Relaxed surfaces of MoSe2 (P-6m2)

Miller indices refer to the conventional cell with roughly a = 3.2 Å, c = 7.0 Å. A slab's termination, or an adsorbate's site, needn't be the most stable one. Unless it was free, the lattice is the bulk crystal's, which may come from another functional.

A (0001) slab (2 Mo and 4 Se atoms), relaxed in r2SCAN+rVV10:
6
Lattice="3.2303 0 0 -1.6152 2.7975 0 0 0 24.7702" pbc="T T F"
Se 0 1.865 7.091
Mo 0 0 8.774
Se 0 1.865 10.458
Se 0 1.865 14.312
Mo 0 0 15.996
Se 0 1.865 17.679

A (0001) slab (3 Mo and 6 Se atoms), relaxed in r2SCAN+rVV10 with the first 3 atoms held:
9
Lattice="3.2303 0 0 -1.6152 2.7975 0 0 0 31.645" pbc="T T F"
Se 0 1.865 14.165
Mo 0 0 15.822
Se 0 1.865 17.48
Se 0 1.865 6.945
Mo 0 0 8.628
Se 0 1.865 10.312
Se 0 1.865 21.333
Mo 0 0 23.017
Se 0 1.865 24.7
